Relaxed structures from a DFT study of atomic Cl adsorbed on fluorinated α-Al2O3(1-102), with 8.2 terminal F and 8.2 bridging F per nm²

They can include metastable forms and reference structures, such as a clean host or a free molecule. Learned potentials proposed many of the starting structures, and made any amorphous part.

A slab (Al60F40O70), relaxed in r2SCAN+rVV10 with the first 60 atoms held:
170
Lattice="10.7983 0 0 0.6738 11.2722 0 0 0 29" pbc="T T F"
F 8.85 0.266 5
F 0.411 1.904 5.001
F 4.666 2.52 5.001
F 7.024 4.159 5.001
F 0.482 4.775 5.001
F 2.84 6.413 5.001
F 7.095 7.029 5
F 9.453 8.667 5.001
F 2.911 9.284 5.001
F 5.269 10.922 5.001
F 1.98 0.335 6.452
F 6.678 0.714 6.452
F 8.594 2.59 6.452
F 2.493 2.968 6.452
F 4.409 4.844 6.452
F 9.107 5.222 6.452
F 11.023 7.099 6.452
F 4.922 7.477 6.452
F 6.838 9.353 6.452
F 0.738 9.731 6.452
Al 8.525 0.551 6.565
Al 0.829 1.789 6.566
Al 4.34 2.805 6.566
Al 7.442 4.043 6.566
Al 10.954 5.06 6.566
Al 3.258 6.297 6.566
Al 6.769 7.314 6.565
Al 9.871 8.552 6.565
Al 2.585 9.569 6.565
Al 5.686 10.806 6.566
O 10.213 0.896 7.395
O 4.372 1.134 7.395
O 6.029 3.15 7.395
O 10.986 3.389 7.395
O 1.844 5.405 7.395
O 6.801 5.643 7.395
O 8.458 7.659 7.395
O 2.617 7.898 7.395
O 4.273 9.914 7.395
O 9.231 10.152 7.395
Al 2.865 0.33 8.176
Al 6.187 1.45 8.176
Al 9.479 2.585 8.176
Al 2.002 3.704 8.176
Al 5.295 4.839 8.176
Al 8.616 5.959 8.176
Al 1.11 7.094 8.176
Al 4.431 8.213 8.176
Al 7.724 9.348 8.176
Al 11.045 10.468 8.176
O 8.004 1.367 8.489
O 1.796 1.802 8.488
O 3.819 3.622 8.489
O 8.411 4.057 8.489
O 10.433 5.876 8.489
O 4.226 6.311 8.489
O 6.248 8.13 8.489
O 10.84 8.565 8.489
O 2.063 10.385 8.489
O 6.655 10.82 8.489
O 5.492 1.726 9.85
O 5.908 4.411 9.85
O 1.723 6.665 9.85
O 4.152 11.174 9.85
O 10.092 2.157 9.85
O 1.307 3.981 9.85
O 7.921 6.235 9.85
O 3.736 8.489 9.85
O 8.337 8.92 9.85
O 10.35 10.744 9.85
Al 8.59 0.929 10.191
Al 1.109 2.051 10.191
Al 4.405 3.183 10.191
Al 7.722 4.306 10.191
Al 11.019 5.438 10.191
Al 3.538 6.559 10.191
Al 6.835 7.692 10.191
Al 10.151 8.814 10.191
Al 2.65 9.947 10.191
Al 5.967 11.069 10.191
O 7.099 0.093 10.91
O 1.231 0.346 10.911
O 2.914 2.347 10.91
O 7.844 2.6 10.911
O 9.528 4.602 10.911
O 3.66 4.855 10.911
O 5.343 6.856 10.911
O 10.274 7.109 10.911
O 1.159 9.111 10.911
O 6.089 9.364 10.911
Al 3.037 0.642 11.632
Al 6.353 1.765 11.632
Al 9.651 2.897 11.632
Al 2.168 4.019 11.631
Al 5.466 5.151 11.632
Al 8.782 6.274 11.632
Al 1.282 7.406 11.631
Al 4.598 8.528 11.631
Al 7.895 9.66 11.631
Al 11.211 10.783 11.632
O 4.851 0.537 11.974
O 9.451 0.967 11.974
O 0.667 2.791 11.974
O 5.267 3.222 11.974
O 7.28 5.046 11.974
O 1.082 5.476 11.974
O 3.096 7.3 11.974
O 7.696 7.731 11.974
O 9.71 9.555 11.974
O 3.511 9.985 11.974
O 2.349 0.893 13.332
O 6.941 1.328 13.332
O 8.962 3.147 13.332
O 2.756 3.582 13.332
O 4.778 5.402 13.333
O 9.37 5.837 13.332
O 0.593 7.656 13.332
O 5.185 8.091 13.332
O 7.207 9.911 13.332
O 1.001 10.345 13.332
Al 5.466 0.108 13.648
Al 8.755 1.245 13.648
Al 1.281 2.363 13.648
Al 4.571 3.499 13.649
Al 7.895 4.617 13.648
Al 0.387 5.754 13.648
Al 3.71 6.872 13.648
Al 7 8.008 13.648
Al 10.324 9.126 13.648
Al 2.816 10.262 13.648
O 10.571 1.561 14.431
O 4.731 1.799 14.431
O 6.387 3.815 14.431
O 0.546 4.053 14.431
O 2.203 6.069 14.43
O 7.16 6.308 14.431
O 8.816 8.324 14.43
O 2.975 8.562 14.431
O 4.631 10.578 14.431
O 9.589 10.817 14.431
Al 3.319 0.906 15.259
Al 6.418 2.146 15.26
Al 9.933 3.16 15.259
Al 2.233 4.399 15.259
Al 5.748 5.415 15.258
Al 8.847 6.654 15.258
Al 1.563 7.669 15.26
Al 4.662 8.908 15.261
Al 8.178 9.924 15.26
Al 11.276 11.163 15.26
F 6.352 0.104 15.369
F 8.264 1.982 15.369
F 2.167 2.359 15.37
F 4.08 4.237 15.369
F 8.781 4.613 15.369
F 10.695 6.492 15.369
F 4.596 6.869 15.369
F 6.509 8.746 15.369
F 11.21 9.122 15.369
F 2.324 11 15.37
F 10.278 0.171 16.825
F 3.73 0.79 16.825
F 6.094 2.425 16.826
F 10.344 3.044 16.825
F 1.909 4.681 16.825
F 6.159 5.299 16.825
F 8.525 6.934 16.824
F 1.976 7.554 16.825
F 4.339 9.19 16.826
F 8.588 9.808 16.826

A slab (Al60ClF40O70, net moment 1 μB), relaxed in r2SCAN+rVV10 with the first 60 atoms held:
171
Lattice="10.7983 0 0 0.6738 11.2722 0 0 0 29" pbc="T T F"
F 8.85 0.266 5
F 0.411 1.904 5.001
F 4.666 2.52 5.001
F 7.024 4.159 5.001
F 0.482 4.775 5.001
F 2.84 6.413 5.001
F 7.095 7.029 5
F 9.453 8.667 5.001
F 2.911 9.284 5.001
F 5.269 10.922 5.001
F 1.98 0.335 6.452
F 6.678 0.714 6.452
F 8.594 2.59 6.452
F 2.493 2.968 6.452
F 4.409 4.844 6.452
F 9.107 5.222 6.452
F 11.023 7.099 6.452
F 4.922 7.477 6.452
F 6.838 9.353 6.452
F 0.738 9.731 6.452
Al 8.525 0.551 6.565
Al 0.829 1.789 6.566
Al 4.34 2.805 6.566
Al 7.442 4.043 6.566
Al 10.954 5.06 6.566
Al 3.258 6.297 6.566
Al 6.769 7.314 6.565
Al 9.871 8.552 6.565
Al 2.585 9.569 6.565
Al 5.686 10.806 6.566
O 10.213 0.896 7.395
O 4.372 1.134 7.395
O 6.029 3.15 7.395
O 10.986 3.389 7.395
O 1.844 5.405 7.395
O 6.801 5.643 7.395
O 8.458 7.659 7.395
O 2.617 7.898 7.395
O 4.273 9.914 7.395
O 9.231 10.152 7.395
Al 2.865 0.33 8.176
Al 6.187 1.45 8.176
Al 9.479 2.585 8.176
Al 2.002 3.704 8.176
Al 5.295 4.839 8.176
Al 8.616 5.959 8.176
Al 1.11 7.094 8.176
Al 4.431 8.213 8.176
Al 7.724 9.348 8.176
Al 11.045 10.468 8.176
O 8.004 1.367 8.489
O 1.796 1.802 8.488
O 3.819 3.622 8.489
O 8.411 4.057 8.489
O 10.433 5.876 8.489
O 4.226 6.311 8.489
O 6.248 8.13 8.489
O 10.84 8.565 8.489
O 2.063 10.385 8.489
O 6.655 10.82 8.489
O 5.484 1.724 9.848
O 10.101 2.161 9.848
O 7.918 6.237 9.85
O 10.35 10.742 9.849
O 1.312 3.977 9.856
O 5.905 4.416 9.851
O 1.726 6.66 9.852
O 3.737 8.493 9.853
O 8.338 8.918 9.851
O 4.147 11.179 9.853
Al 8.588 0.925 10.197
Al 1.109 2.052 10.193
Al 4.41 3.181 10.191
Al 7.722 4.299 10.186
Al 11.019 5.433 10.188
Al 3.54 6.556 10.192
Al 6.835 7.697 10.19
Al 10.155 8.816 10.194
Al 2.645 9.956 10.193
Al 5.963 11.076 10.192
O 7.091 0.087 10.905
O 1.231 0.356 10.923
O 2.917 2.356 10.932
O 7.829 2.593 10.862
O 9.527 4.607 10.905
O 3.664 4.854 10.928
O 5.343 6.858 10.914
O 10.276 7.106 10.923
O 1.159 9.103 10.892
O 6.09 9.367 10.914
Al 6.378 1.757 11.64
Al 9.636 2.882 11.616
Al 2.17 4.002 11.646
Al 5.478 5.153 11.628
Al 8.771 6.268 11.623
Al 1.286 7.416 11.625
Al 4.594 8.543 11.62
Al 7.903 9.667 11.631
Al 11.197 10.798 11.639
Al 3.032 0.651 11.652
O 4.846 0.54 11.979
O 9.437 0.967 11.97
O 0.665 2.813 12.003
O 5.284 3.223 11.974
O 7.283 5.052 11.983
O 1.091 5.471 11.973
O 3.099 7.305 11.979
O 7.694 7.73 11.976
O 9.706 9.546 11.979
O 3.511 9.996 11.981
O 8.904 3.138 13.223
O 6.939 1.313 13.331
O 9.361 5.846 13.349
O 5.189 8.094 13.322
O 7.215 9.905 13.342
O 1.016 10.27 13.275
O 2.346 0.922 13.369
O 2.779 3.623 13.371
O 4.802 5.394 13.357
O 0.597 7.634 13.355
Al 5.489 0.122 13.643
Al 4.622 3.487 13.637
Al 7.94 4.543 13.638
Al 0.379 5.758 13.604
Al 3.748 6.886 13.637
Al 6.995 8.022 13.636
Al 2.784 10.275 13.646
Al 8.822 1.364 13.748
Al 1.121 2.34 13.713
Al 10.346 9.162 13.661
O 10.577 1.427 14.379
O 4.734 1.823 14.439
O 2.248 6.091 14.425
O 7.171 6.318 14.445
O 8.821 8.322 14.436
O 2.999 8.576 14.438
O 4.634 10.594 14.426
O 6.409 3.825 14.468
O 0.548 4.131 14.502
O 9.611 10.79 14.484
Al 2.322 4.387 15.064
Al 3.292 0.93 15.188
Al 5.771 5.425 15.249
Al 8.839 6.653 15.159
Al 1.601 7.697 15.211
Al 8.183 9.944 15.243
Al 6.434 2.132 15.293
Al 4.671 8.945 15.252
F 6.313 0.076 15.387
F 8.171 1.883 15.395
F 2.151 2.411 15.38
F 10.694 6.434 15.393
F 4.615 6.868 15.371
F 6.495 8.729 15.368
F 11.226 9.069 15.383
F 2.288 10.978 15.37
Al 11.232 11.235 15.371
F 4.07 4.279 15.461
F 8.927 4.717 15.486
Al 10.583 4.226 16.253
F 1.548 4.59 16.644
F 3.635 0.807 16.779
F 5.994 2.459 16.832
F 10.39 2.72 16.846
F 6.221 5.363 16.821
F 8.655 6.931 16.823
F 1.923 7.395 16.79
F 4.322 9.149 16.83
F 8.505 9.722 16.829
F 10.981 11.252 16.977
Cl 9.886 5.436 18.099

A slab (Al60F40O70), relaxed in r2SCAN+rVV10 with the first 60 atoms held:
170
Lattice="10.7983 0 0 0.6738 11.2722 0 0 0 29" pbc="T T F"
F 8.85 0.266 5
F 0.411 1.904 5.001
F 4.666 2.52 5.001
F 7.024 4.159 5.001
F 0.482 4.775 5.001
F 2.84 6.413 5.001
F 7.095 7.029 5
F 9.453 8.667 5.001
F 2.911 9.284 5.001
F 5.269 10.922 5.001
F 1.98 0.335 6.452
F 6.678 0.714 6.452
F 8.594 2.59 6.452
F 2.493 2.968 6.452
F 4.409 4.844 6.452
F 9.107 5.222 6.452
F 11.023 7.099 6.452
F 4.922 7.477 6.452
F 6.838 9.353 6.452
F 0.738 9.731 6.452
Al 8.525 0.551 6.565
Al 0.829 1.789 6.566
Al 4.34 2.805 6.566
Al 7.442 4.043 6.566
Al 10.954 5.06 6.566
Al 3.258 6.297 6.566
Al 6.769 7.314 6.565
Al 9.871 8.552 6.565
Al 2.585 9.569 6.565
Al 5.686 10.806 6.566
O 10.213 0.896 7.395
O 4.372 1.134 7.395
O 6.029 3.15 7.395
O 10.986 3.389 7.395
O 1.844 5.405 7.395
O 6.801 5.643 7.395
O 8.458 7.659 7.395
O 2.617 7.898 7.395
O 4.273 9.914 7.395
O 9.231 10.152 7.395
Al 2.865 0.33 8.176
Al 6.187 1.45 8.176
Al 9.479 2.585 8.176
Al 2.002 3.704 8.176
Al 5.295 4.839 8.176
Al 8.616 5.959 8.176
Al 1.11 7.094 8.176
Al 4.431 8.213 8.176
Al 7.724 9.348 8.176
Al 11.045 10.468 8.176
O 8.004 1.367 8.489
O 1.796 1.802 8.488
O 3.819 3.622 8.489
O 8.411 4.057 8.489
O 10.433 5.876 8.489
O 4.226 6.311 8.489
O 6.248 8.13 8.489
O 10.84 8.565 8.489
O 2.063 10.385 8.489
O 6.655 10.82 8.489
O 5.486 1.724 9.849
O 10.097 2.16 9.847
O 7.918 6.237 9.849
O 1.312 3.979 9.853
O 5.904 4.415 9.85
O 1.726 6.663 9.852
O 3.738 8.491 9.853
O 8.338 8.918 9.852
O 10.351 10.744 9.851
O 4.149 11.177 9.853
Al 8.589 0.928 10.197
Al 1.105 2.051 10.192
Al 4.411 3.18 10.19
Al 7.72 4.302 10.185
Al 11.018 5.434 10.188
Al 3.541 6.558 10.192
Al 6.836 7.696 10.191
Al 10.154 8.817 10.195
Al 2.647 9.953 10.193
Al 5.966 11.074 10.193
O 7.095 0.088 10.905
O 1.233 0.353 10.922
O 2.918 2.354 10.928
O 7.83 2.595 10.867
O 9.525 4.607 10.905
O 3.663 4.855 10.925
O 5.343 6.857 10.914
O 10.276 7.106 10.92
O 1.16 9.107 10.898
O 6.091 9.365 10.914
Al 3.037 0.646 11.644
Al 6.376 1.757 11.641
Al 9.63 2.887 11.623
Al 2.17 4.006 11.64
Al 5.47 5.153 11.629
Al 8.775 6.269 11.627
Al 1.289 7.416 11.622
Al 4.6 8.536 11.627
Al 7.902 9.666 11.635
Al 11.197 10.798 11.642
O 4.848 0.538 11.978
O 9.443 0.974 11.981
O 0.665 2.804 11.984
O 5.283 3.223 11.975
O 7.275 5.057 11.976
O 1.089 5.472 11.973
O 3.101 7.301 11.981
O 7.698 7.727 11.98
O 9.709 9.55 11.978
O 3.513 9.99 11.98
O 8.893 3.151 13.238
O 6.939 1.315 13.33
O 0.596 7.644 13.339
O 5.198 8.085 13.33
O 7.216 9.903 13.341
O 1.015 10.292 13.296
O 2.351 0.914 13.359
O 2.776 3.61 13.365
O 4.795 5.388 13.358
O 9.357 5.829 13.351
Al 5.492 0.118 13.644
Al 4.62 3.487 13.641
Al 7.92 4.57 13.625
Al 0.363 5.777 13.602
Al 3.743 6.88 13.644
Al 2.797 10.261 13.647
Al 1.15 2.316 13.67
Al 7.013 8.013 13.65
Al 10.339 9.155 13.659
Al 8.813 1.367 13.753
O 10.583 1.471 14.415
O 4.729 1.821 14.44
O 0.544 4.085 14.427
O 2.232 6.076 14.424
O 8.823 8.327 14.441
O 2.995 8.56 14.437
O 4.637 10.585 14.423
O 6.405 3.826 14.477
O 7.191 6.296 14.468
O 9.612 10.799 14.469
Al 2.306 4.381 15.062
Al 3.298 0.916 15.199
Al 1.589 7.683 15.232
Al 6.427 2.131 15.305
Al 5.78 5.424 15.277
Al 8.841 6.687 15.267
Al 4.677 8.932 15.253
Al 8.191 9.949 15.256
Al 11.25 11.209 15.329
F 6.311 0.081 15.382
F 8.169 1.893 15.399
F 2.141 2.412 15.383
F 10.716 6.467 15.375
F 4.616 6.862 15.374
F 6.504 8.727 15.374
F 11.235 9.08 15.386
F 2.313 10.979 15.361
F 4.038 4.273 15.471
F 9.006 4.714 15.592
Al 10.551 3.959 16.065
F 1.377 4.545 16.608
F 3.637 0.815 16.79
F 5.977 2.454 16.838
F 1.971 7.373 16.792
F 4.317 9.164 16.823
F 8.537 9.793 16.838
F 10.349 0.042 16.934
F 6.179 5.332 16.853
F 8.641 6.954 16.865
F 10.187 2.795 17.117
